Relaxed structures from a DFT study of an adlayer of CN on Ru(0001)

They can include metastable forms and reference structures, such as a clean host or a free molecule. Learned potentials proposed many of the starting structures, and made any amorphous part.

A slab (C12N12Ru64), relaxed in rev-vdW-DF2 with the first 32 atoms held:
88
Lattice="10.8425 0 0 -5.4212 9.3898 0 0 0 22.5" pbc="T T F"
Ru 0 1.565 6
Ru 2.711 1.565 6
Ru 5.421 1.565 6
Ru 8.132 1.565 6
Ru -1.355 3.912 6
Ru 1.355 3.912 6
Ru 4.066 3.912 6
Ru 6.777 3.912 6
Ru -2.711 6.26 6
Ru 0 6.26 6
Ru 2.711 6.26 6
Ru 5.421 6.26 6
Ru -4.066 8.607 6
Ru -1.355 8.607 6
Ru 1.355 8.607 6
Ru 4.066 8.607 6
Ru 1.355 0.783 8.138
Ru 4.066 0.783 8.138
Ru 6.777 0.783 8.138
Ru 9.487 0.783 8.138
Ru 0 3.13 8.138
Ru 2.711 3.13 8.138
Ru 5.421 3.13 8.138
Ru 8.132 3.13 8.138
Ru -1.355 5.477 8.138
Ru 1.355 5.477 8.138
Ru 4.066 5.477 8.138
Ru 6.777 5.477 8.138
Ru -2.711 7.825 8.138
Ru 0 7.825 8.138
Ru 2.711 7.825 8.138
Ru 5.421 7.825 8.138
Ru 4.072 3.912 10.239
Ru 6.779 3.924 10.241
Ru -4.06 8.607 10.24
Ru -1.353 8.619 10.241
Ru -0.003 1.548 10.276
Ru 2.704 1.549 10.262
Ru 8.14 1.546 10.257
Ru 5.43 1.562 10.275
Ru -1.358 3.909 10.265
Ru 1.347 3.921 10.283
Ru 0.008 6.241 10.257
Ru 2.707 6.244 10.276
Ru 5.415 6.244 10.263
Ru -2.702 6.257 10.274
Ru 1.352 8.604 10.265
Ru 4.058 8.616 10.283
Ru 6.773 0.777 12.342
Ru 2.723 3.173 12.311
Ru 5.41 3.166 12.338
Ru -1.359 5.472 12.342
Ru -2.722 7.86 12.338
Ru 5.433 7.868 12.311
Ru 1.418 0.72 12.433
Ru 9.437 0.747 12.438
Ru 4.073 0.806 12.372
Ru -0.008 3.185 12.404
Ru 8.096 3.212 12.41
Ru 1.306 5.442 12.438
Ru 4.129 5.415 12.432
Ru 6.784 5.5 12.372
Ru -0.036 7.907 12.41
Ru 2.703 7.88 12.405
N 0.058 1.543 13.642
N 2.77 6.237 13.642
C 2.753 1.607 13.788
C 8.061 1.81 13.818
C 5.464 6.302 13.788
C -0.07 6.505 13.818
C 8.093 4.592 13.947
C -0.04 9.287 13.946
C 5.365 3.293 14.322
C -2.767 7.989 14.322
C -0.007 2.641 14.351
C 2.705 7.334 14.352
N 2.678 2.616 14.474
N 5.39 7.309 14.475
N 8.357 0.938 14.599
N 0.228 5.636 14.602
N 5.402 0.247 15.083
N -2.734 4.945 15.083
N 5.382 3.392 15.492
N -2.751 8.088 15.492
C -0.119 2.932 15.695
C 2.597 7.624 15.697
N -0.235 3.215 16.825
N 2.487 7.906 16.828

A slab (C14N14Ru64), relaxed in rev-vdW-DF2 with the first 32 atoms held:
92
Lattice="10.8425 0 0 -5.4212 9.3898 0 0 0 22.5" pbc="T T F"
Ru 0 1.565 6
Ru 2.711 1.565 6
Ru 5.421 1.565 6
Ru 8.132 1.565 6
Ru -1.355 3.912 6
Ru 1.355 3.912 6
Ru 4.066 3.912 6
Ru 6.777 3.912 6
Ru -2.711 6.26 6
Ru 0 6.26 6
Ru 2.711 6.26 6
Ru 5.421 6.26 6
Ru -4.066 8.607 6
Ru -1.355 8.607 6
Ru 1.355 8.607 6
Ru 4.066 8.607 6
Ru 1.355 0.783 8.138
Ru 4.066 0.783 8.138
Ru 6.777 0.783 8.138
Ru 9.487 0.783 8.138
Ru 0 3.13 8.138
Ru 2.711 3.13 8.138
Ru 5.421 3.13 8.138
Ru 8.132 3.13 8.138
Ru -1.355 5.477 8.138
Ru 1.355 5.477 8.138
Ru 4.066 5.477 8.138
Ru 6.777 5.477 8.138
Ru -2.711 7.825 8.138
Ru 0 7.825 8.138
Ru 2.711 7.825 8.138
Ru 5.421 7.825 8.138
Ru 0.01 1.564 10.247
Ru 8.119 1.558 10.227
Ru -1.349 3.917 10.247
Ru 1.384 3.93 10.223
Ru 4.069 3.908 10.234
Ru 2.707 6.263 10.234
Ru 5.423 6.259 10.228
Ru 2.71 1.564 10.256
Ru 5.414 1.564 10.254
Ru 6.762 3.921 10.255
Ru -2.713 6.262 10.253
Ru 0.004 6.257 10.255
Ru -4.063 8.606 10.253
Ru -1.357 8.608 10.261
Ru 1.353 8.601 10.254
Ru 4.066 8.591 10.252
Ru 9.443 0.82 12.319
Ru -0.031 3.112 12.346
Ru 8.141 3.075 12.326
Ru 1.332 0.789 12.376
Ru 6.781 0.785 12.38
Ru -1.361 5.462 12.378
Ru 1.344 5.461 12.45
Ru 6.765 5.475 12.45
Ru 5.415 7.818 12.444
Ru 4.056 0.797 12.463
Ru 2.694 3.131 12.451
Ru 5.426 3.133 12.461
Ru 4.06 5.473 12.478
Ru -2.729 7.815 12.465
Ru 0.011 7.808 12.456
Ru 2.714 7.828 12.454
C -1.145 2.469 13.816
C 4.089 8.654 13.848
C 2.661 1.596 13.863
C 5.48 1.594 13.878
C 1.287 3.866 13.87
C 4.063 3.928 13.93
C 6.834 3.902 13.855
C -2.72 6.204 13.858
C 0.002 6.183 13.868
C 2.725 6.241 13.927
C 5.393 6.239 13.931
C -4.112 8.617 13.855
C -1.361 8.595 13.909
C 1.42 8.639 13.877
N 8.758 1.927 14.359
N 2.439 1.562 15.047
N 7.019 3.852 15.042
N -2.611 6.033 15.048
N -4.22 8.831 15.038
N 4.131 8.851 15.033
N 5.623 1.576 15.072
N 1.106 3.768 15.055
N 4.051 3.861 15.128
N -0.125 6.043 15.057
N 2.659 6.271 15.124
N 5.461 6.287 15.127
N -1.354 8.605 15.108
N 1.466 8.776 15.071
